Relaxed structures from a DFT study of atomic O adsorbed on TiN(111), with a full layer of F in the places of the next N

They can include metastable forms and reference structures, such as a clean host or a free molecule. Learned potentials proposed many of the starting structures, and made any amorphous part.

A slab (F12N36O13Ti48), relaxed in r2SCAN+rVV10 with the first 48 atoms held:
109
Lattice="10.3475 0 0 -5.1737 8.9612 0 0 0 26" pbc="T T F"
O 1.725 0 5
O 6.898 0 5
O -0.862 1.494 5
O 4.311 1.494 5
O 1.725 2.987 5
O 6.898 2.987 5
O -0.862 4.481 5
O 4.311 4.481 5
O -3.449 5.974 5
O 1.725 5.974 5
O -0.862 7.468 5
O 4.311 7.468 5
Ti 3.449 0 5.95
Ti 8.623 0 5.95
Ti 0.862 1.494 5.95
Ti 6.036 1.494 5.95
Ti -1.725 2.987 5.95
Ti 3.449 2.987 5.95
Ti 0.862 4.481 5.95
Ti 6.036 4.481 5.95
Ti -1.725 5.974 5.95
Ti 3.449 5.974 5.95
Ti -4.311 7.468 5.95
Ti 0.862 7.468 5.95
N 0 0 7.17
N 5.174 0 7.17
N 2.587 1.494 7.17
N 7.761 1.494 7.17
N 0 2.987 7.17
N 5.174 2.987 7.17
N -2.587 4.481 7.17
N 2.587 4.481 7.17
N 0 5.974 7.17
N 5.174 5.974 7.17
N -2.587 7.468 7.17
N 2.587 7.468 7.17
Ti 1.725 0 8.389
Ti 6.898 0 8.389
Ti -0.862 1.494 8.389
Ti 4.311 1.494 8.389
Ti 1.725 2.987 8.389
Ti 6.898 2.987 8.389
Ti -0.862 4.481 8.389
Ti 4.311 4.481 8.389
Ti -3.449 5.974 8.389
Ti 1.725 5.974 8.389
Ti -0.862 7.468 8.389
Ti 4.311 7.468 8.389
N 8.624 0 9.615
N 0.875 1.497 9.619
N 6.04 1.495 9.626
N -1.719 2.999 9.624
N 3.442 2.988 9.615
N 0.86 4.486 9.633
N 6.04 4.489 9.62
N -1.723 5.969 9.625
N 3.434 5.98 9.619
N -4.308 7.468 9.627
N 0.861 7.466 9.633
N -1.714 8.951 9.614
Ti 2.617 1.477 10.841
Ti 5.141 5.971 10.841
Ti 5.175 0.017 10.85
Ti 10.333 0.018 10.863
Ti 7.79 1.505 10.86
Ti 0.007 2.971 10.856
Ti 5.151 3.002 10.859
Ti 2.598 4.474 10.874
Ti 7.757 4.476 10.858
Ti -0.01 5.97 10.896
Ti -2.577 7.464 10.863
Ti 2.591 7.476 10.865
N -0.852 1.536 12.041
N 4.271 4.494 12.032
N 1.755 0.002 12.067
N 4.296 1.463 12.079
N 1.693 3.046 12.136
N 6.9 2.987 12.073
N -0.861 4.477 12.108
N -3.425 5.951 12.103
N 1.726 5.972 12.117
N -0.861 7.455 12.061
N 4.327 7.468 12.077
N 1.731 8.938 12.109
Ti 8.699 0.048 13.132
Ti 0.852 1.482 13.135
Ti 6.016 1.503 13.149
Ti 3.477 2.98 13.137
Ti 5.938 4.458 13.141
Ti -1.704 2.988 13.185
Ti 3.477 5.979 13.18
Ti 0.815 7.447 13.25
Ti -4.239 7.473 13.196
Ti -1.715 8.845 13.238
Ti -1.718 6.04 13.321
Ti 0.744 4.674 13.408
F 2.593 1.49 14.343
O -2.617 7.465 14.302
F 0.038 0.022 14.401
F 5.205 0.051 14.446
F 7.757 1.484 14.376
F 0.067 2.849 14.41
F 5.144 2.953 14.413
F 7.465 4.307 14.368
F 2.675 4.379 14.38
F 5.182 5.967 14.407
F 2.861 7.631 14.368
F -0.779 5.061 14.7
F 1.125 6.209 14.705

A slab (F12N36O13Ti48), relaxed in r2SCAN+rVV10 with the first 48 atoms held:
109
Lattice="10.3475 0 0 -5.1737 8.9612 0 0 0 26" pbc="T T F"
O 1.725 0 5
O 6.898 0 5
O -0.862 1.494 5
O 4.311 1.494 5
O 1.725 2.987 5
O 6.898 2.987 5
O -0.862 4.481 5
O 4.311 4.481 5
O -3.449 5.974 5
O 1.725 5.974 5
O -0.862 7.468 5
O 4.311 7.468 5
Ti 3.449 0 5.95
Ti 8.623 0 5.95
Ti 0.862 1.494 5.95
Ti 6.036 1.494 5.95
Ti -1.725 2.987 5.95
Ti 3.449 2.987 5.95
Ti 0.862 4.481 5.95
Ti 6.036 4.481 5.95
Ti -1.725 5.974 5.95
Ti 3.449 5.974 5.95
Ti -4.311 7.468 5.95
Ti 0.862 7.468 5.95
N 0 0 7.17
N 5.174 0 7.17
N 2.587 1.494 7.17
N 7.761 1.494 7.17
N 0 2.987 7.17
N 5.174 2.987 7.17
N -2.587 4.481 7.17
N 2.587 4.481 7.17
N 0 5.974 7.17
N 5.174 5.974 7.17
N -2.587 7.468 7.17
N 2.587 7.468 7.17
Ti 1.725 0 8.389
Ti 6.898 0 8.389
Ti -0.862 1.494 8.389
Ti 4.311 1.494 8.389
Ti 1.725 2.987 8.389
Ti 6.898 2.987 8.389
Ti -0.862 4.481 8.389
Ti 4.311 4.481 8.389
Ti -3.449 5.974 8.389
Ti 1.725 5.974 8.389
Ti -0.862 7.468 8.389
Ti 4.311 7.468 8.389
N 0.868 1.5 9.628
N 6.048 1.488 9.618
N -1.719 2.998 9.616
N 3.457 2.995 9.614
N 0.865 4.485 9.632
N 6.041 4.485 9.626
N -1.728 5.98 9.628
N 3.437 5.974 9.617
N -4.311 7.473 9.618
N 0.86 7.463 9.631
N -1.718 8.953 9.618
N 3.445 8.959 9.618
Ti 2.619 1.493 10.844
Ti 7.788 1.507 10.84
Ti 5.174 0.011 10.874
Ti 10.334 0.002 10.86
Ti -0.008 2.991 10.868
Ti 5.184 2.96 10.856
Ti -2.577 4.47 10.861
Ti 2.588 4.477 10.864
Ti -0.014 5.968 10.877
Ti 5.155 5.985 10.85
Ti -2.588 7.483 10.866
Ti 2.591 7.468 10.876
N 4.324 1.454 12.032
N 4.274 7.461 12.034
N 1.72 0.005 12.074
N -0.866 1.508 12.063
N 1.739 3.012 12.103
N 6.913 3.001 12.088
N -0.854 4.496 12.087
N 4.311 4.478 12.058
N -3.424 5.998 12.098
N 1.722 5.982 12.116
N -0.854 7.471 12.111
N 1.696 8.909 12.137
Ti 8.647 0 13.143
Ti 0.858 1.499 13.148
Ti 6.026 1.514 13.136
Ti 3.537 2.922 13.139
Ti 3.441 0.017 13.181
Ti -1.701 3.012 13.169
Ti 0.854 4.52 13.249
Ti 5.987 4.563 13.207
Ti -1.684 5.973 13.246
Ti 3.527 5.978 13.226
Ti 5.905 7.425 13.194
Ti 0.752 7.278 13.41
F 2.82 4.29 14.35
O 5.178 5.972 14.29
F -0.024 0.051 14.403
F 5.22 0.141 14.398
F 2.58 1.51 14.393
F 7.77 1.509 14.358
F 0.011 2.963 14.43
F 5.223 2.977 14.407
F 7.751 4.469 14.414
F -2.858 7.648 14.352
F 2.662 7.588 14.389
F 1.141 5.75 14.715
F -0.775 6.857 14.707

A slab (F12N36O12Ti48), relaxed in r2SCAN+rVV10 with the first 48 atoms held:
108
Lattice="10.3475 0 0 -5.1737 8.9612 0 0 0 26" pbc="T T F"
O 1.725 0 5
O 6.898 0 5
O -0.862 1.494 5
O 4.311 1.494 5
O 1.725 2.987 5
O 6.898 2.987 5
O -0.862 4.481 5
O 4.311 4.481 5
O -3.449 5.974 5
O 1.725 5.974 5
O -0.862 7.468 5
O 4.311 7.468 5
Ti 3.449 0 5.95
Ti 8.623 0 5.95
Ti 0.862 1.494 5.95
Ti 6.036 1.494 5.95
Ti -1.725 2.987 5.95
Ti 3.449 2.987 5.95
Ti 0.862 4.481 5.95
Ti 6.036 4.481 5.95
Ti -1.725 5.974 5.95
Ti 3.449 5.974 5.95
Ti -4.311 7.468 5.95
Ti 0.862 7.468 5.95
N 0 0 7.17
N 5.174 0 7.17
N 2.587 1.494 7.17
N 7.761 1.494 7.17
N 0 2.987 7.17
N 5.174 2.987 7.17
N -2.587 4.481 7.17
N 2.587 4.481 7.17
N 0 5.974 7.17
N 5.174 5.974 7.17
N -2.587 7.468 7.17
N 2.587 7.468 7.17
Ti 1.725 0 8.389
Ti 6.898 0 8.389
Ti -0.862 1.494 8.389
Ti 4.311 1.494 8.389
Ti 1.725 2.987 8.389
Ti 6.898 2.987 8.389
Ti -0.862 4.481 8.389
Ti 4.311 4.481 8.389
Ti -3.449 5.974 8.389
Ti 1.725 5.974 8.389
Ti -0.862 7.468 8.389
Ti 4.311 7.468 8.389
N 3.455 0.003 9.628
N 0.857 1.495 9.62
N 6.041 1.498 9.627
N 3.449 2.99 9.627
N 8.618 2.987 9.626
N 0.858 4.482 9.625
N 6.039 4.478 9.621
N -1.722 5.976 9.625
N 3.451 5.965 9.612
N -4.301 7.463 9.611
N 0.867 7.474 9.62
N 3.455 8.957 9.62
Ti 5.168 5.985 10.84
Ti 5.191 0.01 10.863
Ti 2.572 1.496 10.857
Ti 7.782 1.456 10.851
Ti -0.012 2.979 10.86
Ti 5.162 2.971 10.863
Ti -2.566 4.482 10.868
Ti 2.577 4.478 10.866
Ti 0.005 5.987 10.857
Ti -2.579 7.477 10.867
Ti 2.587 7.453 10.856
Ti -5.158 8.954 10.854
N 6.898 2.991 12.042
N 4.309 4.47 12.05
N -3.438 5.973 12.046
N 6.876 0.08 12.123
N 4.326 1.489 12.105
N 9.433 1.556 12.124
N 1.746 2.977 12.109
N -0.862 4.466 12.108
N 1.76 5.962 12.072
N -0.858 7.446 12.109
N 4.317 7.459 12.052
N -3.459 8.928 12.071
Ti 0.835 1.452 13.123
Ti 6.003 4.543 13.139
Ti 0.922 7.477 13.122
Ti 3.467 8.936 13.143
Ti 3.43 0.002 13.159
Ti 0.873 4.497 13.161
Ti 3.508 5.956 13.195
Ti 6.031 7.41 13.191
Ti 5.99 1.688 13.35
Ti 3.512 2.994 13.251
Ti 8.486 3.127 13.35
Ti -1.762 5.925 13.253
F 0.033 8.881 14.35
F 7.867 1.31 14.438
F 2.422 1.409 14.374
F 0.058 2.92 14.353
F 2.566 4.494 14.424
F 0.158 6.079 14.367
F 2.624 7.44 14.398
F -2.584 7.496 14.422
F 5.182 8.92 14.395
F 6.697 3.338 14.526
F 4.606 2.317 14.721
F -1.717 4.637 14.723

A slab (F12N36O13Ti48), relaxed in rev-vdW-DF2 with the first 48 atoms held:
109
Lattice="10.362 0 0 -5.181 8.9737 0 0 0 26.0364" pbc="T T F"
O 1.727 0 5.007
O 6.908 0 5.007
O -0.863 1.496 5.007
O 4.317 1.496 5.007
O 1.727 2.991 5.007
O 6.908 2.991 5.007
O -0.863 4.487 5.007
O 4.317 4.487 5.007
O -3.454 5.982 5.007
O 1.727 5.982 5.007
O -0.863 7.479 5.007
O 4.317 7.479 5.007
Ti 3.454 0 5.958
Ti 8.635 0 5.958
Ti 0.863 1.496 5.958
Ti 6.045 1.496 5.958
Ti -1.727 2.991 5.958
Ti 3.454 2.991 5.958
Ti 0.863 4.487 5.958
Ti 6.045 4.487 5.958
Ti -1.727 5.982 5.958
Ti 3.454 5.982 5.958
Ti -4.317 7.479 5.958
Ti 0.863 7.479 5.958
N 0 0 7.18
N 5.181 0 7.18
N 2.591 1.496 7.18
N 7.772 1.496 7.18
N 0 2.991 7.18
N 5.181 2.991 7.18
N -2.591 4.487 7.18
N 2.591 4.487 7.18
N 0 5.982 7.18
N 5.181 5.982 7.18
N -2.591 7.479 7.18
N 2.591 7.479 7.18
Ti 1.727 0 8.401
Ti 6.908 0 8.401
Ti -0.863 1.496 8.401
Ti 4.317 1.496 8.401
Ti 1.727 2.991 8.401
Ti 6.908 2.991 8.401
Ti -0.863 4.487 8.401
Ti 4.317 4.487 8.401
Ti -3.454 5.982 8.401
Ti 1.727 5.982 8.401
Ti -0.863 7.479 8.401
Ti 4.317 7.479 8.401
N 3.458 0.004 9.637
N 0.859 1.501 9.636
N 6.047 1.498 9.64
N 3.456 2.996 9.641
N 8.632 2.991 9.638
N 0.858 4.488 9.635
N 6.047 4.486 9.638
N -1.728 5.985 9.64
N 3.455 5.975 9.626
N -4.306 7.474 9.625
N 0.866 7.484 9.638
N 3.459 8.97 9.634
Ti 5.183 0.014 10.879
Ti 2.583 1.495 10.875
Ti 7.789 1.466 10.861
Ti -0.012 2.999 10.882
Ti 5.181 2.97 10.872
Ti -2.574 4.473 10.874
Ti 2.574 4.49 10.87
Ti 0.005 5.985 10.875
Ti 5.177 5.989 10.855
Ti -2.585 7.495 10.877
Ti 2.591 7.461 10.868
Ti -5.164 8.968 10.859
N 4.323 7.467 12.043
N 6.884 0.077 12.139
N 4.341 1.488 12.114
N 9.447 1.554 12.139
N 1.729 2.982 12.111
N 6.913 2.984 12.066
N -0.867 4.462 12.115
N 4.312 4.475 12.097
N -3.44 5.981 12.099
N 1.748 5.972 12.085
N -0.855 7.473 12.11
N -3.459 8.951 12.084
Ti 0.836 1.45 13.15
Ti 0.921 7.483 13.148
Ti 3.428 0.01 13.182
Ti 3.475 2.958 13.232
Ti 0.872 4.511 13.185
Ti 5.992 4.581 13.213
Ti -1.703 5.944 13.23
Ti 3.52 6.001 13.221
Ti 5.986 7.43 13.219
Ti 3.479 8.937 13.163
Ti 6.008 1.685 13.349
Ti 8.495 3.119 13.35
O 5.188 5.972 14.302
F 2.416 1.406 14.425
F 0.053 2.936 14.38
F 2.591 4.479 14.424
F 0.167 6.091 14.423
F -2.582 7.473 14.414
F 2.607 7.483 14.435
F 0.02 8.901 14.378
F 5.171 8.967 14.438
F 7.879 1.303 14.453
F 6.718 3.319 14.556
F 4.605 2.373 14.717
F -1.765 4.676 14.72

A slab (F12N36O13Ti48), relaxed in vdW-DF2 with the first 48 atoms held:
109
Lattice="10.6041 0 0 -5.3021 9.1834 0 0 0 26.6448" pbc="T T F"
O 1.768 0 5.124
O 7.069 0 5.124
O -0.883 1.531 5.124
O 4.418 1.531 5.124
O 1.768 3.061 5.124
O 7.069 3.061 5.124
O -0.883 4.592 5.124
O 4.418 4.592 5.124
O -3.535 6.122 5.124
O 1.768 6.122 5.124
O -0.883 7.653 5.124
O 4.418 7.653 5.124
Ti 3.534 0 6.098
Ti 8.837 0 6.098
Ti 0.883 1.531 6.098
Ti 6.186 1.531 6.098
Ti -1.768 3.061 6.098
Ti 3.534 3.061 6.098
Ti 0.883 4.592 6.098
Ti 6.186 4.592 6.098
Ti -1.768 6.122 6.098
Ti 3.534 6.122 6.098
Ti -4.418 7.653 6.098
Ti 0.883 7.653 6.098
N 0 0 7.348
N 5.302 0 7.348
N 2.651 1.531 7.348
N 7.953 1.531 7.348
N 0 3.061 7.348
N 5.302 3.061 7.348
N -2.651 4.592 7.348
N 2.651 4.592 7.348
N 0 6.122 7.348
N 5.302 6.122 7.348
N -2.651 7.653 7.348
N 2.651 7.653 7.348
Ti 1.768 0 8.597
Ti 7.069 0 8.597
Ti -0.883 1.531 8.597
Ti 4.418 1.531 8.597
Ti 1.768 3.061 8.597
Ti 7.069 3.061 8.597
Ti -0.883 4.592 8.597
Ti 4.418 4.592 8.597
Ti -3.535 6.122 8.597
Ti 1.768 6.122 8.597
Ti -0.883 7.653 8.597
Ti 4.418 7.653 8.597
N 3.538 6.111 9.845
N -4.405 7.645 9.845
N 3.539 0.005 9.861
N 0.878 1.535 9.858
N 6.19 1.535 9.864
N 3.538 3.066 9.864
N 8.831 3.06 9.862
N 0.877 4.593 9.859
N 6.188 4.59 9.861
N -1.77 6.123 9.863
N 0.887 7.66 9.86
N 3.54 9.178 9.855
Ti 5.306 0.019 11.13
Ti 2.637 1.535 11.127
Ti 7.978 1.488 11.121
Ti 5.305 3.036 11.126
Ti -0.019 3.069 11.134
Ti -2.631 4.573 11.127
Ti 2.629 4.595 11.118
Ti 0.004 6.134 11.127
Ti 5.296 6.131 11.112
Ti 2.655 7.625 11.111
Ti -2.642 7.676 11.126
Ti -5.277 9.17 11.101
N 4.42 7.648 12.329
N 7.047 0.071 12.414
N 4.438 1.521 12.403
N 9.673 1.586 12.413
N 7.077 3.049 12.358
N 1.78 3.051 12.396
N -0.885 4.569 12.404
N 4.413 4.582 12.381
N -3.522 6.122 12.383
N 1.789 6.115 12.371
N -0.879 7.638 12.395
N -3.542 9.162 12.371
Ti 0.844 1.491 13.446
Ti 0.94 7.67 13.444
Ti 3.512 0 13.48
Ti 0.898 4.61 13.483
Ti 6.13 4.693 13.532
Ti 3.607 6.143 13.535
Ti 6.124 7.601 13.533
Ti 3.555 9.155 13.461
Ti 3.579 3.031 13.552
Ti -1.756 6.067 13.551
Ti 6.13 1.754 13.693
Ti 8.676 3.221 13.694
O 5.307 6.114 14.615
F 2.475 1.437 14.718
F 0.047 3.008 14.687
F 2.654 4.586 14.733
F 0.17 6.23 14.717
F -2.647 7.647 14.725
F 2.665 7.662 14.74
F 0.022 9.118 14.685
F 5.289 9.18 14.745
F 8.054 1.353 14.758
F 6.859 3.425 14.908
F 4.701 2.429 15.078
F -1.801 4.795 15.079

A slab (F12N36O13Ti48), relaxed in RPBE with the first 48 atoms held:
109
Lattice="10.4686 0 0 -5.2343 9.066 0 0 0 26.3042" pbc="T T F"
O 1.745 0 5.058
O 6.979 0 5.058
O -0.872 1.512 5.058
O 4.361 1.512 5.058
O 1.745 3.022 5.058
O 6.979 3.022 5.058
O -0.872 4.533 5.058
O 4.361 4.533 5.058
O -3.489 6.044 5.058
O 1.745 6.044 5.058
O -0.872 7.555 5.058
O 4.361 7.555 5.058
Ti 3.489 0 6.02
Ti 8.724 0 6.02
Ti 0.872 1.512 6.02
Ti 6.107 1.512 6.02
Ti -1.745 3.022 6.02
Ti 3.489 3.022 6.02
Ti 0.872 4.533 6.02
Ti 6.107 4.533 6.02
Ti -1.745 6.044 6.02
Ti 3.489 6.044 6.02
Ti -4.361 7.555 6.02
Ti 0.872 7.555 6.02
N 0 0 7.254
N 5.234 0 7.254
N 2.617 1.512 7.254
N 7.852 1.512 7.254
N 0 3.022 7.254
N 5.234 3.022 7.254
N -2.617 4.533 7.254
N 2.617 4.533 7.254
N 0 6.044 7.254
N 5.234 6.044 7.254
N -2.617 7.555 7.254
N 2.617 7.555 7.254
Ti 1.745 0 8.487
Ti 6.979 0 8.487
Ti -0.872 1.512 8.487
Ti 4.361 1.512 8.487
Ti 1.745 3.022 8.487
Ti 6.979 3.022 8.487
Ti -0.872 4.533 8.487
Ti 4.361 4.533 8.487
Ti -3.489 6.044 8.487
Ti 1.745 6.044 8.487
Ti -0.872 7.555 8.487
Ti 4.361 7.555 8.487
N 3.494 0.005 9.736
N 0.868 1.516 9.735
N 6.11 1.514 9.741
N 3.492 3.027 9.741
N 8.72 3.022 9.74
N 0.867 4.534 9.735
N 6.109 4.532 9.738
N -1.747 6.046 9.74
N 3.491 6.036 9.725
N -4.351 7.551 9.724
N 0.876 7.562 9.738
N 3.494 9.063 9.733
Ti 5.238 0.016 10.994
Ti 2.609 1.513 10.989
Ti 7.872 1.477 10.977
Ti -0.015 3.03 10.998
Ti 5.235 3.001 10.988
Ti -2.601 4.518 10.989
Ti 2.598 4.538 10.982
Ti 0.003 6.048 10.987
Ti 5.229 6.051 10.967
Ti 2.621 7.534 10.981
Ti -2.611 7.576 10.989
Ti -5.214 9.056 10.971
N 4.384 1.501 12.244
N 1.748 3.013 12.243
N 6.985 3.014 12.198
N -0.873 4.51 12.245
N 4.355 4.522 12.228
N -3.475 6.045 12.23
N 1.766 6.036 12.214
N -0.864 7.549 12.242
N 4.364 7.55 12.171
N -3.495 9.044 12.214
N 6.955 0.076 12.269
N 9.546 1.57 12.268
Ti 3.46 0.008 13.311
Ti 0.846 1.467 13.282
Ti 0.886 4.56 13.314
Ti 0.929 7.561 13.281
Ti 3.509 9.039 13.296
Ti 3.518 2.99 13.364
Ti 6.051 4.634 13.351
Ti -1.723 6.001 13.363
Ti 3.567 6.068 13.353
Ti 6.04 7.501 13.351
Ti 6.059 1.712 13.485
Ti 8.582 3.166 13.484
O 5.242 6.032 14.448
F 0.06 2.966 14.537
F 0.019 8.988 14.535
F 7.962 1.317 14.611
F 2.43 1.403 14.582
F 2.621 4.525 14.577
F 0.19 6.155 14.581
F -2.609 7.548 14.567
F 2.639 7.559 14.59
F 5.222 9.054 14.594
F 6.777 3.371 14.719
F 4.638 2.41 14.879
F -1.787 4.743 14.88
